Relaxed structures from a DFT study of MeSO3H adsorbed on amorphous Al2O3 with 7.2 OH per nm²

They can include metastable forms and reference structures, such as a clean host or a free molecule. Learned potentials proposed many of the starting structures, and made any amorphous part.

A slab (Al36CH18O64S), relaxed in r2SCAN+rVV10 with the first 52 atoms held:
120
Lattice="10.3634 0 0 -0.0736 10.699 0 0 0 33" pbc="T T F"
H 0.559 4.656 5
H 9.607 0.713 5.199
H 5.632 10.403 5.731
O 0.467 5.129 5.829
O 9.748 10.666 5.761
H 9.216 6.821 6.071
O 5.081 10.394 6.52
H 5.85 3.325 6.611
H 1.074 0.032 6.696
O 8.667 6.339 6.703
O 9.895 2.857 6.856
O 7.309 9.059 6.923
O 7.394 1.112 7.008
O 5.21 2.731 7.013
O 2.407 3.369 7.13
Al 9.449 4.684 7.081
Al 1.776 5.05 7.104
O 2.843 6.349 7.106
Al 8.641 10.293 7.097
O 1.708 0.529 7.281
Al 1.059 2.227 7.485
Al 5.694 1.061 7.626
O 7.882 4.029 7.639
O 9.609 8.793 7.656
Al 5.698 9.097 7.78
Al 8.473 2.212 7.85
Al 8.071 7.673 7.858
O 3.776 9.044 8.201
Al 3.864 3.176 8.336
O 0.419 4.942 8.326
O 9.387 0.712 8.424
Al 3.141 7.388 8.432
O 4.031 1.361 8.509
O 6.329 7.542 8.528
Al 2.936 10.63 8.5
O 5.972 10.427 8.972
Al 6.879 4.149 9.114
O 0.801 2.328 9.245
O 5.134 4.168 9.174
Al 10.305 8.272 9.16
O 1.593 7.613 9.329
O 9.011 7.104 9.36
O 7.605 2.534 9.503
O 2.728 4.054 9.619
Al 0.226 0.58 9.739
O 4.096 6.629 9.674
Al 0.954 4.024 9.782
O 1.936 10.629 9.955
O 7.274 5.504 10.122
Al 5.875 6.843 10.183
O 9.971 9.604 10.252
Al 4.009 4.947 10.604
Al 5.904 10.123 10.643
Al 8.885 5.94 10.719
O 10.042 4.543 10.952
Al 8.038 1.821 11.082
Al 2 7.262 11.073
O 9.759 1.325 11.216
O 6.378 8.443 11.197
O 4.398 10.536 11.492
O 6.899 0.571 11.568
O 2.474 5.643 11.566
O 5.232 5.973 11.619
O 0.273 7.423 11.646
O 4.527 3.549 11.748
Al 2.563 10.391 11.683
Al 10.099 9.126 11.897
O 2.751 8.528 12.046
O 7.695 3.127 12.201
O 2.318 1.426 12.329
O 8.607 5.945 12.54
O 0.894 10.218 12.524
Al 0.419 1.198 12.712
Al 6.036 3.335 12.745
Al 3.508 2.588 12.832
Al 9.591 4.357 12.812
Al 7.064 8.462 12.879
Al 5.343 0.224 13.038
O 8.817 8.623 12.966
Al 2.261 5.346 13.309
Al 5.144 6.123 13.326
O 0.268 2.907 13.362
Al 9.972 7.009 13.395
O 5.1 1.909 13.496
O 0.537 5.482 13.532
H 1.212 3.257 13.653
O 2.617 3.727 13.791
O 6.619 9.974 13.762
O 9.439 0.882 13.936
O 6.02 4.678 13.887
O 3.499 6.555 13.869
O 6.497 7.127 13.857
Al 2.856 8.317 13.913
O 3.885 9.986 13.895
O 0.999 8.023 14.13
O 8.658 4.141 14.399
Al 7.558 5.594 14.378
Al 8.057 10.619 14.614
Al 9.187 2.49 14.84
H 3.878 10.031 14.87
O 8.959 6.836 14.969
H 0.861 8.322 15.038
H 8.664 7.75 15.267
O 7.63 1.52 15.359
H 6.77 1.846 15.625
O 2.986 8.61 15.674
O 8.498 9.347 15.726
O 7.03 5.502 16.229
H 9.27 6.297 16.195
O 10.067 2.477 16.324
H 3.183 7.884 16.265
H 0.443 3.071 16.452
H 8.724 9.541 16.636
O 9.219 5.925 17.212
H 8.45 3.338 17.516
S 7.758 5.586 17.519
C 7.847 3.965 18.179
H 6.825 3.607 18.287
O 7.173 6.47 18.469
H 8.322 4.047 19.155

A slab (Al36CH18O64S), relaxed in r2SCAN+rVV10 with the first 52 atoms held:
120
Lattice="10.3634 0 0 -0.0736 10.699 0 0 0 33" pbc="T T F"
H 0.559 4.656 5
H 9.607 0.713 5.199
H 5.632 10.403 5.731
O 0.467 5.129 5.829
O 9.748 10.666 5.761
H 9.216 6.821 6.071
O 5.081 10.394 6.52
H 5.85 3.325 6.611
H 1.074 0.032 6.696
O 8.667 6.339 6.703
O 9.895 2.857 6.856
O 7.309 9.059 6.923
O 7.394 1.112 7.008
O 5.21 2.731 7.013
O 2.407 3.369 7.13
Al 9.449 4.684 7.081
Al 1.776 5.05 7.104
O 2.843 6.349 7.106
Al 8.641 10.293 7.097
O 1.708 0.529 7.281
Al 1.059 2.227 7.485
Al 5.694 1.061 7.626
O 7.882 4.029 7.639
O 9.609 8.793 7.656
Al 5.698 9.097 7.78
Al 8.473 2.212 7.85
Al 8.071 7.673 7.858
O 3.776 9.044 8.201
Al 3.864 3.176 8.336
O 0.419 4.942 8.326
O 9.387 0.712 8.424
Al 3.141 7.388 8.432
O 4.031 1.361 8.509
O 6.329 7.542 8.528
Al 2.936 10.63 8.5
O 5.972 10.427 8.972
Al 6.879 4.149 9.114
O 0.801 2.328 9.245
O 5.134 4.168 9.174
Al 10.305 8.272 9.16
O 1.593 7.613 9.329
O 9.011 7.104 9.36
O 7.605 2.534 9.503
O 2.728 4.054 9.619
Al 0.226 0.58 9.739
O 4.096 6.629 9.674
Al 0.954 4.024 9.782
O 1.936 10.629 9.955
O 7.274 5.504 10.122
Al 5.875 6.843 10.183
O 9.971 9.604 10.252
Al 4.009 4.947 10.604
Al 5.893 10.132 10.649
Al 8.895 5.928 10.706
O 10.071 4.553 10.967
Al 8.027 1.804 11.083
Al 1.982 7.294 11.082
O 9.753 1.331 11.197
O 6.352 8.439 11.186
O 2.463 5.663 11.549
O 4.39 10.548 11.516
O 6.952 0.513 11.554
O 5.236 5.959 11.617
O 0.264 7.439 11.681
Al 2.544 10.397 11.695
O 4.478 3.59 11.799
Al 10.082 9.149 11.909
O 2.743 8.533 12.078
O 7.614 3.087 12.202
O 2.281 1.464 12.261
O 8.622 5.917 12.52
O 0.888 10.239 12.527
Al 0.395 1.226 12.708
Al 3.496 2.538 12.801
Al 6 3.336 12.776
Al 9.708 4.353 12.84
Al 7.045 8.507 12.857
O 8.795 8.634 12.973
Al 5.257 0.194 13.109
Al 2.248 5.429 13.274
Al 5.128 6.148 13.319
O 0.162 2.866 13.399
O 5.063 1.909 13.483
Al 9.946 7.052 13.469
O 0.553 5.523 13.565
O 2.628 3.769 13.785
O 6.49 7.14 13.794
O 6.556 9.97 13.783
O 9.373 0.794 13.889
O 6.023 4.71 13.923
O 3.49 6.559 13.869
O 3.769 10.031 13.927
H 1.747 3.361 13.999
Al 2.832 8.364 13.976
Al 7.636 5.63 14.098
O 0.96 8.065 14.185
O 8.621 4.145 14.382
Al 9.136 2.463 14.639
Al 8.007 10.589 14.642
O 8.844 6.746 14.942
H 3.755 10.308 14.876
H 0.803 8.395 15.08
H 8.563 7.6 15.338
O 7.647 1.529 15.375
O 2.161 1.626 15.442
H 6.796 1.804 15.729
O 3.021 8.53 15.717
O 8.467 9.367 15.792
H 0.883 2.038 15.87
H 4.237 3.532 15.946
O 10.262 2.381 16.105
O 4.292 0.766 16.224
H 2.906 7.785 16.304
S 3.119 1.545 16.605
H 8.181 9.432 16.703
C 3.704 3.207 16.838
H 10.006 1.953 16.928
H 2.849 3.854 17.031
H 4.365 3.199 17.704
O 2.432 1.165 17.812

A slab (Al36CH18O64S), relaxed in r2SCAN+rVV10 with the first 52 atoms held:
120
Lattice="10.3634 0 0 -0.0736 10.699 0 0 0 33" pbc="T T F"
H 0.559 4.656 5
H 9.607 0.713 5.199
H 5.632 10.403 5.731
O 0.467 5.129 5.829
O 9.748 10.666 5.761
H 9.216 6.821 6.071
O 5.081 10.394 6.52
H 5.85 3.325 6.611
H 1.074 0.032 6.696
O 8.667 6.339 6.703
O 9.895 2.857 6.856
O 7.309 9.059 6.923
O 7.394 1.112 7.008
O 5.21 2.731 7.013
O 2.407 3.369 7.13
Al 9.449 4.684 7.081
Al 1.776 5.05 7.104
O 2.843 6.349 7.106
Al 8.641 10.293 7.097
O 1.708 0.529 7.281
Al 1.059 2.227 7.485
Al 5.694 1.061 7.626
O 7.882 4.029 7.639
O 9.609 8.793 7.656
Al 5.698 9.097 7.78
Al 8.473 2.212 7.85
Al 8.071 7.673 7.858
O 3.776 9.044 8.201
Al 3.864 3.176 8.336
O 0.419 4.942 8.326
O 9.387 0.712 8.424
Al 3.141 7.388 8.432
O 4.031 1.361 8.509
O 6.329 7.542 8.528
Al 2.936 10.63 8.5
O 5.972 10.427 8.972
Al 6.879 4.149 9.114
O 0.801 2.328 9.245
O 5.134 4.168 9.174
Al 10.305 8.272 9.16
O 1.593 7.613 9.329
O 9.011 7.104 9.36
O 7.605 2.534 9.503
O 2.728 4.054 9.619
Al 0.226 0.58 9.739
O 4.096 6.629 9.674
Al 0.954 4.024 9.782
O 1.936 10.629 9.955
O 7.274 5.504 10.122
Al 5.875 6.843 10.183
O 9.971 9.604 10.252
Al 4.009 4.947 10.604
Al 5.913 10.118 10.634
Al 8.892 5.938 10.699
O 10.046 4.549 10.948
Al 8.024 1.819 11.084
Al 1.981 7.267 11.075
O 9.745 1.325 11.222
O 6.38 8.44 11.185
O 4.405 10.541 11.447
O 6.917 0.545 11.57
O 2.462 5.642 11.567
O 5.231 5.969 11.621
O 0.257 7.415 11.666
Al 2.575 10.402 11.723
O 4.486 3.576 11.776
Al 10.099 9.126 11.901
O 2.727 8.522 12.049
O 7.646 3.142 12.168
O 2.29 1.466 12.303
O 8.6 5.926 12.514
O 0.877 10.23 12.554
Al 0.391 1.203 12.729
Al 6.012 3.351 12.753
Al 9.629 4.348 12.798
Al 3.497 2.572 12.856
Al 7.056 8.501 12.865
Al 5.317 0.232 13.013
O 8.807 8.631 12.966
O 0.298 2.928 13.291
Al 2.253 5.403 13.305
Al 5.114 6.148 13.325
O 5.101 1.917 13.457
O 0.533 5.492 13.54
Al 9.948 7.031 13.462
H 1.138 3.245 13.71
O 6.481 7.144 13.804
O 6.567 9.976 13.767
O 3.721 10.085 13.769
O 2.733 3.815 13.877
O 6.03 4.716 13.908
O 3.481 6.594 13.874
Al 2.837 8.376 13.937
O 9.374 0.95 13.965
Al 7.62 5.634 14.097
O 0.968 8.036 14.175
O 8.62 4.128 14.348
H 3.476 10.547 14.6
Al 7.994 10.645 14.643
Al 9.034 2.498 14.923
O 8.842 6.733 14.943
H 0.788 8.423 15.041
H 3.064 3.697 15.159
O 2.962 1.331 15.305
H 8.562 7.587 15.338
O 7.525 1.515 15.395
O 3.029 8.648 15.674
O 8.49 9.387 15.739
H 6.7 1.714 15.867
O 3.386 3.53 16.208
O 10.111 2.6 16.271
H 2.968 7.887 16.251
S 3.578 2.029 16.426
H 10.296 3.492 16.57
O 4.959 1.721 16.707
H 8.641 9.609 16.659
H 1.574 1.887 17.594
C 2.614 1.674 17.849
H 2.755 0.615 18.06
H 2.971 2.285 18.675

A slab (Al36CH18O64S), relaxed in r2SCAN+rVV10 with the first 52 atoms held:
120
Lattice="10.3634 0 0 -0.0736 10.699 0 0 0 33" pbc="T T F"
H 0.559 4.656 5
H 9.607 0.713 5.199
H 5.632 10.403 5.731
O 0.467 5.129 5.829
O 9.748 10.666 5.761
H 9.216 6.821 6.071
O 5.081 10.394 6.52
H 5.85 3.325 6.611
H 1.074 0.032 6.696
O 8.667 6.339 6.703
O 9.895 2.857 6.856
O 7.309 9.059 6.923
O 7.394 1.112 7.008
O 5.21 2.731 7.013
O 2.407 3.369 7.13
Al 9.449 4.684 7.081
Al 1.776 5.05 7.104
O 2.843 6.349 7.106
Al 8.641 10.293 7.097
O 1.708 0.529 7.281
Al 1.059 2.227 7.485
Al 5.694 1.061 7.626
O 7.882 4.029 7.639
O 9.609 8.793 7.656
Al 5.698 9.097 7.78
Al 8.473 2.212 7.85
Al 8.071 7.673 7.858
O 3.776 9.044 8.201
Al 3.864 3.176 8.336
O 0.419 4.942 8.326
O 9.387 0.712 8.424
Al 3.141 7.388 8.432
O 4.031 1.361 8.509
O 6.329 7.542 8.528
Al 2.936 10.63 8.5
O 5.972 10.427 8.972
Al 6.879 4.149 9.114
O 0.801 2.328 9.245
O 5.134 4.168 9.174
Al 10.305 8.272 9.16
O 1.593 7.613 9.329
O 9.011 7.104 9.36
O 7.605 2.534 9.503
O 2.728 4.054 9.619
Al 0.226 0.58 9.739
O 4.096 6.629 9.674
Al 0.954 4.024 9.782
O 1.936 10.629 9.955
O 7.274 5.504 10.122
Al 5.875 6.843 10.183
O 9.971 9.604 10.252
Al 4.009 4.947 10.604
Al 5.908 10.122 10.645
Al 8.882 5.939 10.722
O 10.043 4.552 10.955
Al 8.041 1.82 11.086
Al 2.015 7.265 11.069
O 9.76 1.321 11.212
O 6.39 8.443 11.203
O 4.406 10.525 11.503
O 6.908 0.562 11.575
O 2.478 5.648 11.569
O 5.231 5.979 11.613
O 0.285 7.428 11.638
O 4.529 3.542 11.732
Al 2.566 10.394 11.68
Al 10.101 9.133 11.896
O 2.758 8.533 12.043
O 7.694 3.128 12.201
O 2.321 1.419 12.323
O 0.894 10.22 12.529
O 8.616 5.943 12.568
Al 0.419 1.203 12.712
Al 6.029 3.306 12.739
Al 3.509 2.584 12.822
Al 9.608 4.351 12.823
Al 7.08 8.462 12.883
Al 5.359 0.216 13.048
O 8.837 8.587 12.97
O 0.283 2.914 13.329
Al 2.271 5.343 13.314
Al 5.146 6.12 13.316
Al 10.004 7.017 13.365
O 5.091 1.895 13.474
O 0.546 5.491 13.543
H 1.213 3.251 13.658
O 2.634 3.731 13.777
O 6.518 7.112 13.847
O 6.647 9.97 13.784
O 9.426 0.897 13.928
O 6.003 4.663 13.857
O 3.511 6.559 13.868
Al 2.877 8.318 13.908
O 3.915 9.958 13.914
O 1.022 8.025 14.118
Al 7.521 5.547 14.344
O 8.678 4.146 14.414
Al 8.057 10.655 14.651
Al 9.224 2.493 14.892
H 3.906 10.026 14.886
O 9.024 6.919 15.027
H 0.938 8.255 15.053
H 8.74 7.868 15.348
O 7.663 1.538 15.404
O 2.967 8.572 15.686
O 8.525 9.35 15.749
H 9.323 6.403 15.853
H 7.161 1.827 16.17
O -0.017 2.389 16.181
O 7.033 5.6 16.156
H 3.186 7.82 16.236
H 9.092 9.601 16.484
H -0.014 3.071 16.852
O 9.226 5.574 17.194
S 7.849 5.069 17.299
O 7.729 3.643 17.46
H 7.168 6.924 18.57
C 7.118 5.846 18.703
H 6.085 5.511 18.775
H 7.683 5.536 19.579

A slab (Al36CH18O64S), relaxed in r2SCAN+rVV10 with the first 52 atoms held:
120
Lattice="10.3634 0 0 -0.0736 10.699 0 0 0 33" pbc="T T F"
H 0.559 4.656 5
H 9.607 0.713 5.199
H 5.632 10.403 5.731
O 0.467 5.129 5.829
O 9.748 10.666 5.761
H 9.216 6.821 6.071
O 5.081 10.394 6.52
H 5.85 3.325 6.611
H 1.074 0.032 6.696
O 8.667 6.339 6.703
O 9.895 2.857 6.856
O 7.309 9.059 6.923
O 7.394 1.112 7.008
O 5.21 2.731 7.013
O 2.407 3.369 7.13
Al 9.449 4.684 7.081
Al 1.776 5.05 7.104
O 2.843 6.349 7.106
Al 8.641 10.293 7.097
O 1.708 0.529 7.281
Al 1.059 2.227 7.485
Al 5.694 1.061 7.626
O 7.882 4.029 7.639
O 9.609 8.793 7.656
Al 5.698 9.097 7.78
Al 8.473 2.212 7.85
Al 8.071 7.673 7.858
O 3.776 9.044 8.201
Al 3.864 3.176 8.336
O 0.419 4.942 8.326
O 9.387 0.712 8.424
Al 3.141 7.388 8.432
O 4.031 1.361 8.509
O 6.329 7.542 8.528
Al 2.936 10.63 8.5
O 5.972 10.427 8.972
Al 6.879 4.149 9.114
O 0.801 2.328 9.245
O 5.134 4.168 9.174
Al 10.305 8.272 9.16
O 1.593 7.613 9.329
O 9.011 7.104 9.36
O 7.605 2.534 9.503
O 2.728 4.054 9.619
Al 0.226 0.58 9.739
O 4.096 6.629 9.674
Al 0.954 4.024 9.782
O 1.936 10.629 9.955
O 7.274 5.504 10.122
Al 5.875 6.843 10.183
O 9.971 9.604 10.252
Al 4.009 4.947 10.604
Al 5.884 10.108 10.643
Al 8.889 5.937 10.717
O 10.062 4.548 10.954
Al 8.013 1.801 11.085
Al 1.997 7.28 11.074
O 9.734 1.308 11.204
O 6.366 8.44 11.209
O 4.383 10.55 11.498
O 6.877 0.546 11.58
O 2.475 5.651 11.561
O 5.231 5.975 11.616
O 0.297 7.447 11.67
Al 2.551 10.393 11.682
O 4.507 3.584 11.785
Al 10.1 9.139 11.902
O 2.765 8.531 12.055
O 7.657 3.058 12.247
O 2.29 1.451 12.307
O 8.64 5.963 12.508
O 0.9 10.236 12.52
Al 0.387 1.219 12.704
Al 3.523 2.545 12.783
Al 6.028 3.343 12.802
Al 9.637 4.402 12.834
Al 7.076 8.467 12.894
Al 5.363 0.222 13.038
O 8.82 8.639 12.962
Al 2.255 5.41 13.289
Al 5.169 6.134 13.32
O 0.149 2.886 13.375
Al 9.936 7.037 13.435
O 5.067 1.903 13.488
O 0.557 5.506 13.565
H 1.61 3.348 13.773
O 2.564 3.709 13.78
O 6.615 9.97 13.793
O 6.01 4.697 13.911
O 3.512 6.543 13.875
O 6.484 7.149 13.877
Al 2.862 8.331 13.919
O 3.882 9.994 13.905
O 9.441 0.798 13.954
O 1.017 8.034 14.156
O 8.626 4.184 14.392
Al 7.558 5.636 14.495
Al 9.097 2.488 14.582
Al 8.02 10.627 14.685
H 3.902 10.04 14.878
O 8.935 6.813 14.953
H 0.931 8.16 15.11
O 7.631 1.594 15.284
H 8.66 7.647 15.386
O 3.013 8.555 15.696
H 6.95 2.019 15.837
O 8.396 9.429 15.881
O 10.007 2.677 16.242
H 0.426 3.236 16.159
H 3.394 7.84 16.204
O 6.971 5.551 16.289
H 8.971 9.658 16.612
H 9.372 3.196 16.842
O 6.172 3.292 16.815
S 6.984 4.412 17.25
O 8.347 4.049 17.647
H 5.215 5.399 18.419
C 6.227 5.101 18.684
H 6.812 5.959 19.003
H 6.213 4.331 19.451

A slab (Al36CH18O64S), relaxed in r2SCAN+rVV10 with the first 52 atoms held:
120
Lattice="10.3634 0 0 -0.0736 10.699 0 0 0 33" pbc="T T F"
H 0.559 4.656 5
H 9.607 0.713 5.199
H 5.632 10.403 5.731
O 0.467 5.129 5.829
O 9.748 10.666 5.761
H 9.216 6.821 6.071
O 5.081 10.394 6.52
H 5.85 3.325 6.611
H 1.074 0.032 6.696
O 8.667 6.339 6.703
O 9.895 2.857 6.856
O 7.309 9.059 6.923
O 7.394 1.112 7.008
O 5.21 2.731 7.013
O 2.407 3.369 7.13
Al 9.449 4.684 7.081
Al 1.776 5.05 7.104
O 2.843 6.349 7.106
Al 8.641 10.293 7.097
O 1.708 0.529 7.281
Al 1.059 2.227 7.485
Al 5.694 1.061 7.626
O 7.882 4.029 7.639
O 9.609 8.793 7.656
Al 5.698 9.097 7.78
Al 8.473 2.212 7.85
Al 8.071 7.673 7.858
O 3.776 9.044 8.201
Al 3.864 3.176 8.336
O 0.419 4.942 8.326
O 9.387 0.712 8.424
Al 3.141 7.388 8.432
O 4.031 1.361 8.509
O 6.329 7.542 8.528
Al 2.936 10.63 8.5
O 5.972 10.427 8.972
Al 6.879 4.149 9.114
O 0.801 2.328 9.245
O 5.134 4.168 9.174
Al 10.305 8.272 9.16
O 1.593 7.613 9.329
O 9.011 7.104 9.36
O 7.605 2.534 9.503
O 2.728 4.054 9.619
Al 0.226 0.58 9.739
O 4.096 6.629 9.674
Al 0.954 4.024 9.782
O 1.936 10.629 9.955
O 7.274 5.504 10.122
Al 5.875 6.843 10.183
O 9.971 9.604 10.252
Al 4.009 4.947 10.604
Al 5.899 10.125 10.649
Al 8.884 5.945 10.721
O 10.043 4.55 10.952
Al 8.041 1.816 11.074
Al 1.995 7.274 11.084
O 9.756 1.327 11.214
O 6.359 8.431 11.206
O 4.39 10.529 11.504
O 6.906 0.57 11.561
O 2.489 5.657 11.572
O 5.259 5.923 11.63
O 4.501 3.512 11.698
O 0.28 7.446 11.663
Al 2.548 10.391 11.687
Al 10.088 9.141 11.897
O 2.753 8.533 12.062
O 7.659 3.136 12.17
O 2.289 1.431 12.318
O 8.62 5.973 12.535
O 0.884 10.225 12.53
Al 5.998 3.252 12.649
Al 0.402 1.206 12.717
Al 3.476 2.587 12.815
Al 9.597 4.399 12.822
Al 7.071 8.454 12.883
O 8.809 8.665 12.966
Al 5.302 0.201 13.066
Al 2.257 5.351 13.317
Al 5.119 6.149 13.32
O 0.243 2.926 13.353
Al 9.986 7.043 13.427
O 5.067 1.899 13.464
O 0.541 5.5 13.525
H 1.158 3.267 13.68
O 2.64 3.743 13.781
O 6.511 7.074 13.829
O 6.585 9.954 13.761
O 9.422 0.898 13.941
O 5.865 4.579 13.921
O 3.499 6.566 13.874
Al 2.849 8.331 13.941
O 3.837 10.012 13.923
O 1.018 8.048 14.16
O 8.6 4.163 14.379
Al 7.694 5.725 14.494
Al 8.018 10.646 14.617
Al 9.137 2.51 14.84
H 5.686 4.148 14.834
H 3.844 10.047 14.899
O 9.01 6.876 14.961
H 0.882 8.232 15.099
O 7.565 1.56 15.284
H 8.751 7.735 15.372
H 6.803 1.954 15.731
O 3.044 8.583 15.698
O 8.495 9.436 15.775
O 5.808 3.549 16.239
O 6.935 5.684 16.174
O 10.056 2.665 16.284
H 3.241 7.852 16.284
H 0.182 1.94 16.669
H 8.316 9.554 16.708
S 6.29 4.671 17.083
H 8.399 3.64 17.457
O 5.302 5.275 17.917
C 7.597 4.045 18.079
H 7.171 3.277 18.722
H 7.963 4.875 18.681

A slab (Al36CH18O64S), relaxed in r2SCAN+rVV10 with the first 52 atoms held:
120
Lattice="10.3634 0 0 -0.0736 10.699 0 0 0 33" pbc="T T F"
H 0.559 4.656 5
H 9.607 0.713 5.199
H 5.632 10.403 5.731
O 0.467 5.129 5.829
O 9.748 10.666 5.761
H 9.216 6.821 6.071
O 5.081 10.394 6.52
H 5.85 3.325 6.611
H 1.074 0.032 6.696
O 8.667 6.339 6.703
O 9.895 2.857 6.856
O 7.309 9.059 6.923
O 7.394 1.112 7.008
O 5.21 2.731 7.013
O 2.407 3.369 7.13
Al 9.449 4.684 7.081
Al 1.776 5.05 7.104
O 2.843 6.349 7.106
Al 8.641 10.293 7.097
O 1.708 0.529 7.281
Al 1.059 2.227 7.485
Al 5.694 1.061 7.626
O 7.882 4.029 7.639
O 9.609 8.793 7.656
Al 5.698 9.097 7.78
Al 8.473 2.212 7.85
Al 8.071 7.673 7.858
O 3.776 9.044 8.201
Al 3.864 3.176 8.336
O 0.419 4.942 8.326
O 9.387 0.712 8.424
Al 3.141 7.388 8.432
O 4.031 1.361 8.509
O 6.329 7.542 8.528
Al 2.936 10.63 8.5
O 5.972 10.427 8.972
Al 6.879 4.149 9.114
O 0.801 2.328 9.245
O 5.134 4.168 9.174
Al 10.305 8.272 9.16
O 1.593 7.613 9.329
O 9.011 7.104 9.36
O 7.605 2.534 9.503
O 2.728 4.054 9.619
Al 0.226 0.58 9.739
O 4.096 6.629 9.674
Al 0.954 4.024 9.782
O 1.936 10.629 9.955
O 7.274 5.504 10.122
Al 5.875 6.843 10.183
O 9.971 9.604 10.252
Al 4.009 4.947 10.604
Al 5.922 10.108 10.625
Al 8.888 5.939 10.693
O 10.043 4.557 10.94
Al 8.03 1.827 11.087
Al 1.996 7.297 11.069
O 9.752 1.327 11.23
O 6.391 8.438 11.186
O 4.427 10.563 11.432
O 6.931 0.536 11.567
O 2.47 5.676 11.573
O 5.246 5.959 11.614
O 0.28 7.431 11.668
Al 2.598 10.441 11.701
O 4.407 3.595 11.872
Al 10.123 9.14 11.902
O 2.738 8.564 12.033
O 7.642 3.169 12.143
O 2.311 1.489 12.311
O 8.601 5.94 12.506
O 0.901 10.243 12.558
Al 0.417 1.216 12.733
Al 6.001 3.392 12.729
Al 9.619 4.359 12.783
Al 7.087 8.508 12.863
Al 5.416 0.257 12.969
O 8.835 8.626 12.957
Al 3.511 2.512 13.065
O 0.312 2.954 13.249
Al 2.246 5.516 13.309
Al 5.126 6.168 13.317
O 5.213 1.923 13.443
O 0.525 5.495 13.534
Al 9.95 7.045 13.451
H 1.065 3.283 13.773
O 6.493 7.162 13.801
O 6.627 9.982 13.767
O 3.846 10.065 13.769
O 6.038 4.74 13.91
O 3.512 6.673 13.864
Al 2.837 8.433 13.921
O 9.4 0.97 13.981
O 2.777 3.952 13.958
Al 7.626 5.648 14.1
O 0.997 8.008 14.165
O 8.619 4.135 14.337
H 3.558 10.569 14.553
Al 8.027 10.654 14.668
O 3.037 1.577 14.902
Al 9.012 2.512 14.932
O 8.854 6.744 14.939
H 2.966 3.882 14.956
H 0.937 8.157 15.121
H 8.58 7.597 15.341
O 7.538 1.517 15.417
O 2.796 8.699 15.682
H 6.671 1.693 15.825
O 8.481 9.386 15.765
S 3.579 1.994 16.241
O 10.15 2.615 16.223
H 3.613 8.723 16.18
O 3.436 3.451 16.369
O 4.92 1.492 16.478
H 10.307 3.479 16.607
H 8.891 9.611 16.6
H 2.559 0.146 17.217
H 1.489 1.589 17.184
C 2.496 1.221 17.388
H 2.832 1.482 18.389

A slab (Al36CH18O64S), relaxed in r2SCAN+rVV10 with the first 52 atoms held:
120
Lattice="10.3634 0 0 -0.0736 10.699 0 0 0 33" pbc="T T F"
H 0.559 4.656 5
H 9.607 0.713 5.199
H 5.632 10.403 5.731
O 0.467 5.129 5.829
O 9.748 10.666 5.761
H 9.216 6.821 6.071
O 5.081 10.394 6.52
H 5.85 3.325 6.611
H 1.074 0.032 6.696
O 8.667 6.339 6.703
O 9.895 2.857 6.856
O 7.309 9.059 6.923
O 7.394 1.112 7.008
O 5.21 2.731 7.013
O 2.407 3.369 7.13
Al 9.449 4.684 7.081
Al 1.776 5.05 7.104
O 2.843 6.349 7.106
Al 8.641 10.293 7.097
O 1.708 0.529 7.281
Al 1.059 2.227 7.485
Al 5.694 1.061 7.626
O 7.882 4.029 7.639
O 9.609 8.793 7.656
Al 5.698 9.097 7.78
Al 8.473 2.212 7.85
Al 8.071 7.673 7.858
O 3.776 9.044 8.201
Al 3.864 3.176 8.336
O 0.419 4.942 8.326
O 9.387 0.712 8.424
Al 3.141 7.388 8.432
O 4.031 1.361 8.509
O 6.329 7.542 8.528
Al 2.936 10.63 8.5
O 5.972 10.427 8.972
Al 6.879 4.149 9.114
O 0.801 2.328 9.245
O 5.134 4.168 9.174
Al 10.305 8.272 9.16
O 1.593 7.613 9.329
O 9.011 7.104 9.36
O 7.605 2.534 9.503
O 2.728 4.054 9.619
Al 0.226 0.58 9.739
O 4.096 6.629 9.674
Al 0.954 4.024 9.782
O 1.936 10.629 9.955
O 7.274 5.504 10.122
Al 5.875 6.843 10.183
O 9.971 9.604 10.252
Al 4.009 4.947 10.604
Al 5.895 10.127 10.644
Al 8.893 5.938 10.7
O 10.047 4.541 10.952
Al 8.024 1.813 11.084
Al 1.982 7.271 11.086
O 9.752 1.329 11.218
O 6.365 8.444 11.185
O 4.393 10.534 11.497
O 6.913 0.547 11.567
O 2.465 5.649 11.561
O 5.237 5.96 11.619
O 0.251 7.413 11.66
Al 2.554 10.381 11.697
O 4.51 3.559 11.76
Al 10.086 9.118 11.898
O 2.729 8.529 12.07
O 7.647 3.108 12.204
O 2.293 1.428 12.3
O 8.595 5.916 12.512
O 0.877 10.211 12.534
Al 0.415 1.19 12.712
Al 3.473 2.586 12.816
Al 6.005 3.327 12.768
Al 9.655 4.358 12.801
Al 7.047 8.497 12.862
O 8.797 8.619 12.957
Al 5.299 0.216 13.065
Al 2.25 5.373 13.307
Al 5.11 6.139 13.321
O 0.272 2.9 13.357
O 5.057 1.911 13.495
O 0.525 5.495 13.53
Al 9.946 7.031 13.465
H 1.225 3.252 13.661
O 2.598 3.745 13.77
O 6.476 7.137 13.8
O 6.588 9.977 13.775
O 9.413 0.884 13.944
O 6.03 4.704 13.916
O 3.483 6.573 13.864
O 3.817 10.006 13.901
Al 2.817 8.35 13.973
Al 7.622 5.633 14.092
O 0.957 8.017 14.17
O 8.639 4.138 14.367
Al 8.024 10.617 14.64
Al 9.116 2.489 14.775
H 3.733 10.363 14.812
O 8.835 6.734 14.943
H 0.91 8.195 15.123
O 7.591 1.545 15.328
H 8.553 7.585 15.343
O 2.009 1.433 15.666
O 2.772 8.464 15.735
H 6.789 1.776 15.801
H 4.156 3.299 15.795
O 8.436 9.386 15.786
H 1.062 1.892 15.975
O 10.208 2.448 16.175
O 4.15 0.569 16.322
H 3.383 8.947 16.289
H 8.981 9.6 16.544
S 3.078 1.44 16.776
C 3.722 3.087 16.77
H 10.25 3.198 16.771
H 2.912 3.784 16.978
H 4.467 3.136 17.563
O 2.493 1.188 18.057
